Relaxed structures from a DFT study of interstitial C near the interface of SiO2 on the polar faces of 4H-SiC

They can include metastable forms and reference structures, such as a clean host or a free molecule. Learned potentials proposed many of the starting structures, and made any amorphous part.

A periodic cell (C183H16O126Si240, charge -2), relaxed in HSE06:
565
Lattice="10.6704 11.089 0 -11.524 11.089 0 -0.8096 0.6209 25.9901" pbc="T T T"
C 4.055 4.635 0.471
C 3.639 15.721 0.517
C 3.165 7.631 0.626
C -4.409 14.906 0.626
C 2.744 18.71 0.643
C 0.978 5.298 0.733
C -4.939 6.857 0.717
C 6.148 6.863 0.682
C -2.815 9.016 0.712
C 8.274 9.019 0.71
C -3.534 12.1 0.738
C -6.577 12.723 0.656
C 4.52 12.723 0.659
C 0.551 16.382 0.743
C 1.897 2.379 0.772
C -1.071 3.047 0.809
C -1.909 6.058 0.818
C 0.187 8.282 0.821
C -5.783 9.812 0.799
C 5.31 9.818 0.789
C -8.771 10.557 0.775
C 2.327 10.558 0.777
C -0.657 11.189 0.78
C 10.431 11.195 0.783
C 7.545 12.128 0.753
C 1.481 13.463 0.778
C -1.473 14.118 0.802
C 6.613 14.975 0.797
C -2.337 17.142 0.818
C -0.241 19.37 0.82
Si -5.704 16.142 1.146
Si 2.759 5.861 1.177
Si -7.879 13.999 1.243
Si 2.328 16.938 1.19
Si -6.218 8.084 1.349
Si 4.868 8.083 1.341
Si -4.05 10.31 1.298
Si 7.037 10.314 1.294
Si -4.894 13.249 1.35
Si 3.214 13.984 1.251
Si 5.315 16.214 1.31
Si 0.624 3.579 1.409
Si -2.351 4.312 1.41
Si -3.239 7.311 1.363
Si 1.898 8.817 1.363
Si -1.109 9.491 1.393
Si -7.051 11.047 1.377
Si 4.043 11.045 1.378
Si 1.043 11.747 1.4
Si -10.055 11.753 1.396
Si 6.181 13.259 1.369
Si 0.201 14.656 1.409
Si -2.769 15.383 1.397
Si -3.683 18.387 1.36
Si 1.468 19.906 1.359
Si -1.545 20.578 1.391
Si -0.223 6.577 1.452
Si -1.876 12.44 1.519
Si 9.215 12.447 1.518
Si -0.655 17.663 1.455
C -5.424 15.833 2.881
C 2.665 5.897 3.113
C 2.329 16.934 3.137
C -3.23 7.302 3.243
C -6.222 8.067 3.229
C 4.82 8.169 3.212
C 1.886 8.825 3.25
C -4.047 10.26 3.207
C 7.029 10.3 3.208
C -4.877 13.13 3.229
C -7.886 14.006 3.155
C 3.211 13.999 3.174
C 5.305 16.197 3.208
C -3.67 18.392 3.23
C 1.478 19.893 3.242
C 0.639 3.617 3.283
C -2.356 4.346 3.278
C -0.264 6.576 3.301
C -1.1 9.512 3.272
C -7.055 11.03 3.252
C 4.029 11.08 3.251
C -10.046 11.759 3.271
C 1.051 11.759 3.276
C -1.897 12.453 3.348
C 9.185 12.47 3.349
C 6.178 13.238 3.252
C 0.239 14.685 3.28
C -2.689 15.402 3.264
C -0.643 17.653 3.303
C -1.528 20.6 3.268
Si 2.385 4.163 3.836
Si -4.505 8.549 3.846
Si -6.155 14.434 3.808
Si 1.935 15.216 3.833
Si -4.059 16.63 3.828
Si 4.023 17.429 3.833
Si 0.224 1.902 3.929
Si -0.647 4.841 3.903
Si -3.655 5.583 3.864
Si 1.436 7.092 3.859
Si -1.537 7.802 3.9
Si 6.557 8.537 3.852
Si -7.492 9.309 3.872
Si 3.582 9.373 3.875
Si 0.609 10.034 3.892
Si -2.368 10.738 3.909
Si 8.722 10.739 3.906
Si -5.326 11.472 3.867
Si 5.747 11.515 3.871
Si -8.322 12.286 3.857
Si 2.759 12.291 3.868
Si -0.204 12.982 3.932
Si -3.206 13.701 3.889
Si 7.881 13.714 3.901
Si 4.895 14.473 3.854
Si -1.04 15.908 3.9
Si 1.068 18.162 3.859
Si -1.962 18.876 3.89
Si 0.19 21.115 3.886
Si 4.21 6.576 3.975
C -6.086 16.485 4.031
C 2.36 4.147 5.749
C -4.511 8.551 5.745
C -6.185 14.376 5.728
C 1.93 15.22 5.744
C -3.988 16.666 5.737
C 4.029 17.431 5.736
C 0.206 1.9 5.803
C -0.655 4.849 5.781
C -3.654 5.589 5.755
C 1.44 7.093 5.758
C -1.534 7.81 5.782
C 6.571 8.553 5.752
C -7.492 9.302 5.765
C 3.585 9.358 5.773
C 0.61 10.04 5.786
C -2.374 10.748 5.789
C 8.722 10.752 5.786
C -5.343 11.475 5.76
C 5.743 11.507 5.764
C -8.341 12.261 5.759
C 2.754 12.284 5.771
C -0.22 12.987 5.805
C -3.214 13.707 5.777
C 7.874 13.717 5.78
C 4.893 14.469 5.754
C -1.052 15.929 5.779
C 1.069 18.164 5.753
C -1.939 18.898 5.771
C 0.193 21.12 5.779
C 4.295 6.503 5.87
Si -5.84 16.244 5.952
Si 0.657 3.634 6.381
Si -2.365 4.356 6.378
Si 2.706 5.878 6.443
Si -0.24 6.585 6.38
Si -3.242 7.323 6.37
Si -6.216 8.067 6.373
Si 4.85 8.127 6.433
Si 1.896 8.809 6.394
Si -1.093 9.532 6.406
Si -4.081 10.265 6.4
Si 7.011 10.265 6.396
Si -7.055 11.029 6.385
Si 4.03 11.052 6.401
Si -10.035 11.759 6.4
Si 1.055 11.763 6.41
Si -1.943 12.482 6.386
Si 9.158 12.48 6.386
Si -4.928 13.206 6.382
Si 6.164 13.223 6.383
Si -7.877 13.985 6.373
Si 3.191 13.992 6.395
Si 0.225 14.717 6.385
Si -2.778 15.441 6.38
Si 5.304 16.199 6.365
Si 2.336 16.937 6.386
Si -0.646 17.663 6.366
Si -3.663 18.385 6.351
Si 1.479 19.889 6.388
Si -1.515 20.614 6.396
C -3.241 7.332 8.246
C -5.811 16.213 8.171
C 5.299 16.203 8.249
C -0.639 17.672 8.246
C -3.666 18.421 8.233
C 0.644 3.631 8.263
C -2.367 4.357 8.258
C 2.727 5.846 8.325
C -0.223 6.583 8.259
C -6.214 8.066 8.27
C 4.883 8.099 8.312
C -9.192 8.8 8.281
C 1.902 8.803 8.289
C -1.087 9.535 8.291
C -4.081 10.277 8.294
C 7.013 10.284 8.292
C -7.062 11.023 8.286
C 4.035 11.035 8.301
C -10.044 11.762 8.293
C 1.054 11.762 8.301
C -1.942 12.476 8.262
C 9.152 12.48 8.26
C -4.934 13.21 8.267
C 6.155 13.218 8.267
C -7.907 13.978 8.279
C 3.189 13.981 8.294
C 0.223 14.716 8.265
C -2.785 15.438 8.26
C 2.332 16.935 8.285
C -1.515 20.625 8.283
Si -1.053 3.105 8.847
Si -1.94 6.117 8.831
Si -1.486 14.194 8.849
Si 6.565 14.948 8.837
Si -4.563 14.977 8.789
Si -2.369 17.201 8.813
Si 1.042 5.345 8.93
Si -4.937 6.834 8.89
Si -7.912 7.57 8.915
Si 3.186 7.571 8.926
Si 0.196 8.301 8.905
Si -2.802 9.047 8.906
Si -5.789 9.789 8.919
Si 5.31 9.798 8.942
Si -8.764 10.527 8.91
Si 2.333 10.526 8.92
Si -11.759 11.265 8.903
Si -0.664 11.267 8.91
Si -3.648 12.012 8.916
Si 7.45 12.006 8.914
Si -6.636 12.75 8.927
Si 4.456 12.748 8.946
Si -9.604 13.497 8.916
Si 1.484 13.493 8.928
Si -7.464 15.714 8.88
Si 3.605 15.702 8.919
Si 0.623 16.437 8.907
Si -5.375 17.894 8.851
Si -0.232 19.39 8.896
Si -3.233 20.128 8.895
C -1.046 3.093 10.71
C -1.94 6.122 10.679
C -1.47 14.18 10.712
C -4.546 14.94 10.664
C 6.554 14.939 10.689
C -2.363 17.211 10.666
C 1.04 5.342 10.835
C -4.935 6.833 10.788
C -7.907 7.57 10.822
C 3.188 7.573 10.832
C 0.192 8.295 10.798
C -2.803 9.045 10.802
C -5.79 9.786 10.826
C 5.309 9.797 10.842
C -8.771 10.526 10.802
C 2.327 10.527 10.811
C -11.766 11.275 10.797
C -0.667 11.274 10.803
C -3.644 12.011 10.828
C 7.451 12.015 10.827
C -9.617 13.501 10.827
C 1.482 13.5 10.835
C -7.489 15.7 10.812
C 3.61 15.702 10.827
C 0.623 16.433 10.819
C -5.362 17.922 10.773
C -0.234 19.385 10.788
C -3.231 20.137 10.794
C -6.646 12.741 10.863
C 4.452 12.745 10.876
Si -2.366 4.354 11.09
Si -2.801 15.442 11.071
Si -1.51 1.426 11.448
Si -5.328 5.095 11.387
Si 2.764 5.841 11.443
Si -0.263 6.562 11.401
Si -3.219 7.301 11.388
Si -9.204 8.802 11.412
Si 1.896 8.8 11.421
Si -1.085 9.543 11.395
Si -4.079 10.284 11.436
Si 7.021 10.282 11.44
Si -10.053 11.768 11.4
Si 1.044 11.766 11.409
Si -4.92 13.262 11.432
Si 6.178 13.255 11.45
Si -5.757 16.184 11.365
Si 2.333 16.935 11.449
Si -0.691 17.651 11.387
Si -3.65 18.387 11.372
Si -1.514 20.632 11.387
Si 0.602 3.62 11.455
Si -6.2 8.064 11.46
Si 4.903 8.061 11.454
Si -7.077 11.004 11.472
Si 4.021 11.003 11.485
Si -1.938 12.516 11.45
Si -7.922 13.998 11.484
Si 3.172 13.994 11.501
Si 0.173 14.711 11.453
C -2.36 4.338 12.815
C -2.789 15.427 12.799
C -5.282 5.083 13.268
C -0.29 6.533 13.303
C -3.2 7.27 13.284
C -9.222 8.797 13.289
C 1.874 8.798 13.297
C -1.084 9.559 13.267
C -4.081 10.281 13.327
C 7.02 10.282 13.33
C -10.051 11.768 13.261
C 1.046 11.769 13.269
C -5.71 16.172 13.256
C -0.715 17.621 13.29
C -3.626 18.359 13.274
C -1.51 20.647 13.259
C -1.516 1.453 13.428
C 0.561 3.625 13.41
C 2.782 5.859 13.353
C -6.182 8.057 13.404
C 4.917 8.057 13.404
C -7.081 10.982 13.4
C 4.016 10.984 13.409
C -1.944 12.543 13.43
C -4.906 13.27 13.373
C 6.193 13.269 13.384
C 0.134 14.717 13.409
C 2.354 16.95 13.356
C -7.944 14.012 13.455
C 3.152 14.014 13.465
Si -0.905 4.792 13.841
Si -3.461 5.437 13.788
Si -1.505 7.815 13.845
Si -1.338 15.883 13.831
Si -3.892 16.526 13.774
Si -1.933 18.902 13.834
Si -2.743 2.881 13.87
Si -6.546 6.3 13.915
Si 4.554 6.298 13.909
Si 1.42 7.071 13.89
Si -10.483 10.047 13.875
Si 0.614 10.047 13.883
Si -2.372 10.778 13.925
Si 8.728 10.775 13.924
Si -3.174 13.973 13.86
Si -6.178 14.508 13.946
Si 0.988 18.162 13.886
Si 0.222 1.873 13.987
Si 2.247 4.197 14.029
Si -4.438 8.529 13.955
Si 6.662 8.525 13.952
Si -7.546 9.219 14.027
Si 3.554 9.215 14.03
Si -5.357 11.525 13.956
Si 5.741 11.519 13.963
Si -8.366 12.24 13.953
Si 2.73 12.239 13.963
Si -0.208 12.965 13.99
Si 4.919 14.505 13.957
Si 1.814 15.288 14.037
C -2.38 4.406 15.13
C -2.81 15.498 15.118
H 1.262 7.141 15.338
H 0.83 18.233 15.334
O -6.311 6.165 15.547
O 4.787 6.163 15.542
O -1.565 7.945 15.477
O -10.43 10.212 15.522
O 0.665 10.215 15.53
O -1.986 19.03 15.467
O 1.991 4.486 15.648
O -4.112 8.564 15.589
O 6.991 8.561 15.585
O -7.775 8.943 15.649
O -2.368 10.515 15.558
O 8.737 10.511 15.557
O -5.461 11.538 15.576
O 5.636 11.535 15.582
O -8.577 12.118 15.586
O 2.519 12.121 15.595
O -6.017 14.719 15.581
O 5.081 14.721 15.59
O 0.421 1.655 15.65
O 3.324 8.944 15.652
O -0.007 12.747 15.655
O 1.561 15.577 15.656
Si -2.617 9.005 16.119
Si -3.037 20.089 16.114
H -2.397 4.447 16.215
Si -10 11.631 16.209
Si 1.095 11.634 16.215
H -2.827 15.539 16.203
Si -6.345 16.004 16.505
Si 4.751 16.007 16.512
H -0.71 1.766 17.071
Si 2.395 5.138 17.079
O 2.438 6.753 17.087
Si 3.071 8.248 17.106
Si -8.031 8.252 17.105
Si -5.316 11.848 17.137
Si 5.784 11.842 17.142
H -1.139 12.849 17.077
Si 1.967 16.23 17.088
O 2.01 17.844 17.087
O -4.085 12.87 17.328
O 7.013 12.868 17.329
O -7.65 15.665 17.397
O 3.446 15.666 17.401
O -4.838 5.281 17.65
O -5.262 16.367 17.643
O -2.358 8.949 17.688
O -6.649 12.566 17.729
O 4.45 12.557 17.738
O -2.776 20.032 17.683
O -6.579 8.198 17.801
O 4.525 8.191 17.795
O -9.882 11.491 17.812
O 1.216 11.491 17.818
O -1.086 1.559 17.936
O -5.051 10.419 17.865
O 6.055 10.413 17.865
O -1.516 12.639 17.941
O -9.029 9.098 18.06
O 2.075 9.096 18.062
O 1.492 4.589 18.303
O 1.076 15.688 18.324
Si -2.925 13.248 18.384
Si 8.175 13.249 18.383
O -2.398 3.783 18.51
O -2.815 14.87 18.511
Si -5.536 9.082 18.643
Si 5.567 9.074 18.638
O -2.168 6.485 18.71
O -2.586 17.57 18.707
Si -2.722 7.994 18.932
Si -9.627 10.323 18.933
Si 1.472 10.319 18.935
Si -3.141 19.079 18.928
O -4.332 8.083 19.041
O -4.751 19.168 19.039
Si -6.988 13.316 19.127
Si 4.113 13.309 19.135
Si -5.236 5.041 19.242
Si -5.659 16.134 19.235
O -8.549 13.7 19.261
O 2.553 13.7 19.269
O -6.062 14.584 19.407
O 5.041 14.578 19.41
Si -2.419 5.077 19.484
Si -2.839 16.164 19.484
Si 1.869 3.718 19.629
Si 1.452 14.809 19.647
H -6.285 5.939 19.714
O 0.065 10.016 19.657
H -6.703 17.037 19.707
O -0.361 21.11 19.66
O 7.753 12.547 19.778
O -3.354 12.552 19.779
O -6.242 9.567 19.998
O 4.854 9.559 19.989
O -3.895 5.233 20.128
O -4.317 16.32 20.122
O 0.514 3.016 20.168
O -8.591 10.667 20.151
O 2.506 10.661 20.156
O 0.095 14.108 20.18
O -2.061 8.601 20.257
O -6.574 12.263 20.267
O 4.522 12.255 20.277
O -2.48 19.685 20.255
O -1.329 4.852 20.644
O -1.748 15.946 20.646
Si -7.046 10.782 20.671
Si 4.053 10.77 20.671
O 2.42 4.674 20.842
Si -1.013 9.689 20.816
Si -1.435 20.773 20.82
O 2.01 15.749 20.871
Si -0.52 3.6 21.283
O -1.851 10.982 21.303
O 9.246 10.973 21.31
Si -2.853 12.257 21.281
Si 8.247 12.251 21.281
Si -0.944 14.694 21.291
O -1.552 2.457 21.729
O 1.031 6.702 21.744
O -1.985 13.555 21.727
O 0.633 17.784 21.765
O -0.255 9.01 22.071
O -0.671 20.088 22.071
Si 1.649 5.257 22.152
O -6.588 10.714 22.221
O 4.521 10.689 22.217
O -4.176 12.03 22.203
O 6.92 12.029 22.198
Si 1.235 16.335 22.179
O 0.417 4.218 22.468
O -0.007 15.305 22.48
Si 0.188 7.633 22.768
Si -0.228 18.713 22.774
Si -5.47 11.54 23.077
Si 5.627 11.532 23.071
O -1.127 6.785 23.226
O -1.541 17.862 23.228
O 2.539 5.511 23.467
O 2.116 16.582 23.51
O 4.799 12.664 23.837
O -6.273 12.678 23.861
O 1.15 7.925 24.036
O 0.728 19.003 24.049
O -2.257 4.449 24.126
O -2.659 15.526 24.131
O -7.433 14.787 24.208
O 3.689 14.787 24.239
O -1.337 2.025 24.339
O -6.019 5.991 24.326
O -7.162 8.178 24.29
O -4.421 8.242 24.304
O 3.928 8.193 24.254
O 2.388 10.121 24.344
O -4.933 10.634 24.283
O 6.176 10.658 24.294
O -1.699 13.117 24.324
O -6.465 17.094 24.297
O -4.849 19.344 24.276
O -8.718 10.108 24.352
O -2.387 10.381 24.354
O -11.091 11.249 24.355
O 0.01 11.217 24.357
O -8.878 12.656 24.375
O 2.206 12.669 24.388
O -2.809 21.465 24.357
Si -1.507 5.869 24.499
Si -1.925 16.952 24.505
Si -7.859 16.266 24.594
Si 3.257 16.261 24.625
Si -5.777 7.512 24.845
Si 5.31 7.527 24.817
Si -8.655 8.559 24.789
Si 2.442 8.567 24.774
Si -7.438 13.303 24.77
Si 3.658 13.292 24.77
Si -3.78 9.672 24.853
Si 7.316 9.671 24.852
Si -9.59 11.32 24.928
Si 1.507 11.318 24.93
Si -1.45 11.62 24.912
Si 9.638 11.624 24.916
Si -2.29 3.116 25.08
Si -2.674 14.183 25.078
O -0.101 5.668 25.311
O -0.514 16.758 25.319
O -2.556 6.745 25.373
O -3.979 13.136 25.35
O 7.028 13.23 25.365
O -2.968 17.841 25.371
H -5.085 15.401 25.54
H 0.993 3.012 25.669
H -0.64 8.857 25.718
H -6.619 10.445 25.697
H 4.475 10.467 25.688
H 0.588 14.092 25.675
H 5.834 15.583 25.693
H -1.073 19.945 25.716
